Relaxed structures from a DFT study of an interstitial N2 molecule in amorphous In-Ga-Zn oxide (In:Ga:Zn = 2:2:1)

They can include metastable forms and reference structures, such as a clean host or a free molecule. Learned potentials proposed many of the starting structures, and made any amorphous part.

A periodic cell (Ga28In28N2O98Zn14), relaxed in r2SCAN:
170
Lattice="13.0712 0 0 0 13.0712 0 0 0 13.0712" pbc="T T T"
O 1.317 3.925 0.128
O 12.739 6.289 0.078
O 7.411 12.632 0.181
Ga 1.503 5.804 0.375
Ga 11.126 10.442 0.401
O 1.472 11.987 0.404
Ga 7.389 5.429 0.506
O 7.77 7.231 0.465
O 8.812 4.219 0.591
In 10.846 5.142 0.596
O 7.081 10.044 0.606
O 3.404 5.479 0.677
In 11.02 0.992 0.938
O 12.486 9.362 1.044
O 11.641 3.283 1.115
In 6.064 8.347 1.084
Ga 1.079 10.341 1.134
O 10.267 11.95 1.05
O 4.378 9.864 1.232
In 5.727 11.539 1.197
O 4.308 0.004 1.344
O 6.544 1.892 1.307
O 3.998 3.042 1.348
Ga 4.874 1.62 2.026
Zn 4.617 4.805 2.044
O 6.582 5.049 2.138
In 12.62 7.589 2.064
O 1.185 6.33 2.212
O 9.406 1.351 2.279
In 8.123 2.934 2.281
O 10.882 6.462 2.266
In 8.694 12.451 2.374
N 9.722 9.288 2.619
O 2.024 9.589 2.578
O 12.183 1.093 2.725
N 8.642 9.164 2.749
O 0.067 11.288 2.689
In 12.762 3.107 2.768
O 5.229 8.055 2.944
Ga 3.856 9.429 3.025
O 6.803 11.976 2.995
O 1.575 3.593 3.322
Ga 0.243 12.901 3.45
Ga 2.005 5.4 3.559
O 3.804 5.443 3.663
O 1.918 0.469 3.847
O 4.441 1.541 3.81
O 9.377 4.424 3.752
Ga 10.025 6.192 3.837
Ga 0.825 10.093 3.911
O 12.766 8.652 4.041
O 4.518 11.023 4.026
O 7.038 3.02 4.073
O 9.831 12.193 4.103
Zn 3.698 12.779 4.116
Zn 2.66 2.283 4.199
In 7.228 5.081 4.209
O 8.382 6.883 4.313
Zn 10.872 0.711 4.406
O 12.013 3.635 4.633
In 4.563 7.065 4.728
O 3.335 8.707 4.729
Ga 6.288 11.445 4.779
Zn 5.992 1.794 5.094
O 12.56 0.059 5.161
Ga 10.254 3.567 5.199
O 1.363 5.619 5.243
O 11.067 6.787 5.215
O 7.66 10.302 5.304
O 1.397 10.995 5.343
O 9.763 1.857 5.468
O 5.843 5.614 5.579
Ga 11.771 8.48 5.55
O 6.251 13.056 5.731
Zn 0.505 3.816 5.761
In 8.493 8.288 5.859
O 10.258 9.461 5.868
In 9.344 11.38 5.892
In 3.334 10.421 5.971
In 1.32 0.054 6.117
O 1.909 2.378 6.102
O 3.375 12.674 6.175
O 6.504 8.066 6.443
O 4.946 2.449 6.688
O 9.955 4.579 6.701
O 5.314 10.764 6.777
O 3.984 6.981 6.975
In 2.035 5.962 7.109
In 11.326 6.113 7.207
Ga 5.794 6.545 7.233
O 12.462 7.955 7.241
Ga 3.242 2.691 7.403
O 0.021 4.864 7.372
In 9.52 1.574 7.525
In 4.994 12.889 7.525
Ga 6.312 9.513 7.602
O 9.293 12.554 7.563
Zn 6.077 3.591 7.692
O 2.496 9.816 7.745
O 7.942 2.939 7.85
O 9.161 7.176 7.752
O 11.586 2.032 7.91
O 2.852 4.322 8.162
O 8.045 9.875 8.158
O 0.98 13.023 8.179
O 6.599 5.388 8.322
In 8.72 4.997 8.409
In 3.486 8.345 8.721
Ga 12.547 0.758 8.835
O 3.457 1.56 8.842
In 12.329 3.738 8.947
Ga 12.472 8.807 8.889
O 2.044 6.879 8.963
O 5.538 8.443 8.952
Ga 9.05 8.545 9.048
Zn 8.095 11.731 8.966
O 6.544 13.023 9.062
O 10.939 5.384 9.175
O 4.044 11.901 9.22
O 0.053 10.433 9.29
In 2.006 11.181 9.267
O 10.705 9.217 9.389
Zn 7.266 1.736 9.465
O 5.78 3.103 9.633
O 9.276 1.664 9.726
Zn 1.958 1.138 9.91
O 0.252 2.103 9.982
In 2.326 5.136 10.097
O 11.664 12.869 10.069
Zn 11.359 10.89 10.234
O 8.33 4.655 10.431
Zn 4.317 2.22 10.533
O 0.363 4.683 10.508
O 12.934 7.871 10.465
O 2.812 9.296 10.534
Ga 5.34 12.056 10.522
O 9.298 11.752 10.589
Ga 10.054 0.349 10.748
O 8.149 8.219 10.661
Zn 6.254 8.815 10.734
O 6.672 10.757 10.664
Ga 6.598 4.168 10.866
O 1.673 12.554 10.901
In 11.909 6.122 11.036
O 3.782 4.246 11.272
Ga 1.454 8.246 11.316
O 5.251 0.636 11.55
In 9.334 3.173 11.539
O 7.319 2.516 11.662
O 11.214 4.024 11.67
O 2.209 6.603 11.779
O 2.791 1.845 11.905
In 12.999 2.947 12.019
O 12.09 11.136 12.063
O 4.351 11.293 12.085
Ga 0.25 12.474 12.105
O 6.123 5.268 12.24
Zn 4.318 6.223 12.229
O 10.203 6.532 12.189
O 4.987 8.158 12.193
In 8.185 10.966 12.173
O 9.878 1.287 12.302
Ga 9.02 7.874 12.272
Ga 3.678 9.593 12.418
In 3.169 12.968 12.625
O 12.731 1.015 12.745
Ga 6.684 1.145 12.677
O 9.711 9.538 12.681
Ga 3.098 3.489 12.892
O 1.901 9.174 12.903

A periodic cell (Ga28In28N2O98Zn14), relaxed in HSE06:
170
Lattice="13.0712 0 0 0 13.0712 0 0 0 13.0712" pbc="T T T"
O 1.309 3.916 0.092
O 12.727 6.28 0.076
O 7.416 12.627 0.175
Ga 1.486 5.791 0.364
Ga 11.125 10.449 0.4
O 1.479 11.988 0.405
Ga 7.378 5.439 0.517
O 7.752 7.239 0.454
O 8.799 4.235 0.627
In 10.836 5.141 0.603
O 7.071 10.048 0.6
O 3.38 5.471 0.661
In 11.026 0.994 0.946
O 11.633 3.294 1.14
In 6.053 8.362 1.065
O 12.484 9.368 1.054
Ga 1.084 10.342 1.136
O 10.295 11.955 1.084
O 4.384 9.905 1.222
In 5.756 11.551 1.216
O 4.339 0.008 1.31
O 6.537 1.892 1.303
O 3.992 3.043 1.327
Ga 4.862 1.626 2.009
Zn 4.589 4.809 2.033
O 6.548 5.088 2.135
In 12.613 7.59 2.054
O 1.16 6.326 2.204
O 9.398 1.346 2.26
In 8.118 2.914 2.27
O 10.896 6.454 2.276
In 8.735 12.447 2.403
N 9.707 9.283 2.631
O 2.033 9.59 2.573
O 12.182 1.087 2.738
N 8.632 9.154 2.75
O 0.092 11.289 2.695
In 12.725 3.099 2.796
O 5.205 8.063 2.904
Ga 3.865 9.457 3.011
O 6.847 11.966 2.992
O 1.538 3.587 3.32
Ga 0.252 12.899 3.457
Ga 1.964 5.391 3.554
O 3.759 5.451 3.64
O 4.429 1.551 3.789
O 9.383 4.434 3.775
O 1.923 0.457 3.861
Ga 10.045 6.19 3.851
Ga 0.836 10.086 3.908
O 12.765 8.656 4.043
O 4.541 11.035 4.018
O 7.049 3.038 4.054
O 9.836 12.205 4.139
Zn 2.635 2.278 4.196
In 7.242 5.098 4.167
Zn 3.713 12.79 4.151
O 8.408 6.886 4.324
Zn 10.894 0.705 4.459
O 12.001 3.622 4.654
In 4.526 7.065 4.671
O 3.355 8.728 4.716
Ga 6.306 11.45 4.767
Zn 5.967 1.821 5.084
O 12.585 0.044 5.17
Ga 10.244 3.576 5.223
O 11.088 6.775 5.228
O 1.37 5.61 5.253
O 7.665 10.311 5.319
O 1.416 10.983 5.339
O 9.78 1.864 5.497
O 5.844 5.67 5.49
Ga 11.775 8.471 5.553
O 6.211 13.06 5.711
Zn 0.5 3.815 5.773
In 8.504 8.278 5.87
O 10.256 9.449 5.86
In 9.352 11.359 5.902
In 3.341 10.412 5.973
In 1.328 0.033 6.129
O 1.907 2.372 6.104
O 3.374 12.659 6.19
O 6.54 8.067 6.471
O 4.932 2.518 6.661
O 9.954 4.596 6.717
O 5.314 10.742 6.785
O 3.99 6.974 6.951
In 2.059 5.944 7.105
In 11.329 6.115 7.223
Ga 5.795 6.53 7.165
O 12.445 7.96 7.25
Ga 3.239 2.693 7.399
O 0.015 4.866 7.377
In 9.526 1.564 7.54
O 9.299 12.553 7.548
In 5.007 12.825 7.516
Ga 6.317 9.501 7.619
Zn 6.093 3.576 7.708
O 9.178 7.184 7.767
O 2.521 9.824 7.751
O 11.573 2.041 7.941
O 7.958 2.924 7.854
O 2.829 4.314 8.168
O 6.621 5.389 8.249
O 8.042 9.877 8.179
O 0.968 13.027 8.177
In 8.718 4.998 8.405
In 3.483 8.338 8.712
Ga 12.547 0.766 8.843
O 3.447 1.579 8.843
In 12.334 3.745 8.944
O 2.067 6.865 8.946
Ga 12.468 8.802 8.898
O 5.515 8.462 8.963
Zn 8.111 11.735 8.965
O 6.542 13.008 9.036
Ga 9.059 8.551 9.056
O 10.949 5.381 9.184
O 4.037 11.914 9.218
O 0.073 10.416 9.294
In 2.015 11.168 9.28
O 10.711 9.228 9.395
Zn 7.263 1.72 9.455
O 9.262 1.647 9.739
O 5.803 3.105 9.651
Zn 1.955 1.134 9.911
O 0.245 2.109 9.991
O 11.644 12.868 10.047
In 2.303 5.136 10.096
Zn 11.387 10.896 10.232
O 8.338 4.636 10.416
Zn 4.324 2.213 10.519
O 0.348 4.683 10.505
O 12.937 7.854 10.461
O 2.804 9.283 10.523
Ga 5.334 12.052 10.52
O 9.281 11.758 10.606
O 8.158 8.224 10.668
Zn 6.253 8.811 10.732
O 6.658 10.755 10.68
Ga 10.052 0.34 10.758
Ga 6.622 4.15 10.893
O 1.66 12.55 10.898
In 11.903 6.117 11.045
O 3.759 4.25 11.261
Ga 1.453 8.244 11.314
O 5.283 0.632 11.528
In 9.344 3.159 11.521
O 7.339 2.522 11.696
O 11.203 4.024 11.693
O 2.192 6.601 11.774
O 2.818 1.825 11.904
In 12.977 2.945 12.018
O 12.087 11.154 12.072
O 4.317 11.298 12.05
Ga 0.258 12.481 12.12
O 6.126 5.267 12.238
Zn 4.305 6.211 12.222
O 10.207 6.54 12.203
O 4.973 8.161 12.203
In 8.167 10.962 12.17
O 9.915 1.297 12.299
Ga 9.02 7.879 12.28
Ga 3.673 9.602 12.414
In 3.171 12.959 12.625
Ga 6.687 1.137 12.679
O 9.7 9.549 12.696
O 12.732 1.02 12.754
Ga 3.087 3.482 12.874
O 1.898 9.188 12.89
